Relaxed structures from a DFT study of CH adsorbed on Si-terminated HfSi(210) (axes b < c < a)

They can include metastable forms and reference structures, such as a clean host or a free molecule. Learned potentials proposed many of the starting structures, and made any amorphous part.

A slab (CHHf24Si24), relaxed in rev-vdW-DF2 with the first 20 atoms held:
50
Lattice="11.48 0 0 -4.7718 9.3161 0 0 0 20" pbc="T T F"
Si 0.788 1.233 6
Si 4.815 4.577 6
Si -1.598 5.891 6
Si 2.429 9.235 6
Hf 9.566 1.217 6.156
Hf 3.223 2.393 6.156
Hf 7.18 5.875 6.156
Hf 0.837 7.051 6.156
Hf 6.514 2.595 6.669
Hf 0.172 3.771 6.669
Hf 4.129 7.253 6.669
Hf -2.214 8.428 6.669
Si 4.923 0.411 6.825
Si 8.95 3.754 6.825
Si 2.537 5.069 6.825
Si 6.564 8.412 6.825
Si 2.329 3.303 8.543
Si 7.395 4.618 8.543
Si -0.057 7.961 8.543
Si 5.009 9.276 8.543
Hf 4.687 4.622 8.745
Hf 0.751 1.106 8.752
Hf -1.647 5.768 8.755
Hf 2.302 9.274 8.759
Hf 9.174 2.488 9.241
Hf 1.637 6.005 9.24
Hf 6.793 7.144 9.243
Hf 4.026 1.332 9.277
Si 0.079 3.759 9.334
Si 6.446 2.532 9.36
Si 4.063 7.185 9.355
Si -2.303 8.413 9.371
Hf 7.4 4.548 11.181
Hf -0.122 7.97 11.166
Hf 4.98 9.18 11.181
Si -0.204 2.089 11.25
Hf 2.256 3.284 11.265
Si 5.002 3.345 11.292
Si -2.514 6.733 11.362
Si 2.575 7.975 11.369
Hf 6.79 1.245 11.63
Hf -0.771 4.747 11.616
Hf 4.378 5.902 11.619
Hf 1.614 0.127 11.706
Si 4.145 1.162 12.146
Si 9.051 2.564 12.064
Si 1.63 5.834 12.058
Si 6.663 7.207 12.062
C 2.518 1.68 12.891
H 2.417 2.09 13.907

A slab (CHHf24Si24), relaxed in rev-vdW-DF2 with the first 20 atoms held:
50
Lattice="11.48 0 0 -4.7718 9.3161 0 0 0 20" pbc="T T F"
Si 0.788 1.233 6
Si 4.815 4.577 6
Si -1.598 5.891 6
Si 2.429 9.235 6
Hf 9.566 1.217 6.156
Hf 3.223 2.393 6.156
Hf 7.18 5.875 6.156
Hf 0.837 7.051 6.156
Hf 6.514 2.595 6.669
Hf 0.172 3.771 6.669
Hf 4.129 7.253 6.669
Hf -2.214 8.428 6.669
Si 4.923 0.411 6.825
Si 8.95 3.754 6.825
Si 2.537 5.069 6.825
Si 6.564 8.412 6.825
Si 2.329 3.303 8.543
Si 7.395 4.618 8.543
Si -0.057 7.961 8.543
Si 5.009 9.276 8.543
Hf 2.302 9.272 8.746
Hf 0.733 1.099 8.757
Hf 4.688 4.608 8.76
Hf -1.646 5.756 8.764
Hf 9.186 2.494 9.221
Hf 1.65 5.996 9.243
Hf 4.033 1.342 9.253
Si 0.084 3.767 9.342
Hf 6.805 7.156 9.274
Si 6.463 2.521 9.352
Si 4.077 7.178 9.351
Si -2.293 8.423 9.354
Si -0.137 2.142 11.246
Hf 2.273 3.355 11.18
Hf 7.408 4.49 11.193
Hf -0.113 7.992 11.187
Hf 5.054 9.15 11.249
Si -2.473 6.718 11.315
Si 2.587 7.977 11.329
Si 4.981 3.312 11.362
Hf 6.765 1.241 11.623
Hf -0.775 4.739 11.637
Hf 4.346 5.869 11.604
Hf 1.59 0.061 11.684
Si 9.074 2.536 12.049
Si 4.022 1.186 12.069
Si 1.617 5.851 12.067
Si 6.729 7.031 12.094
C 6.529 8.736 12.858
H 6.38 8.916 13.933
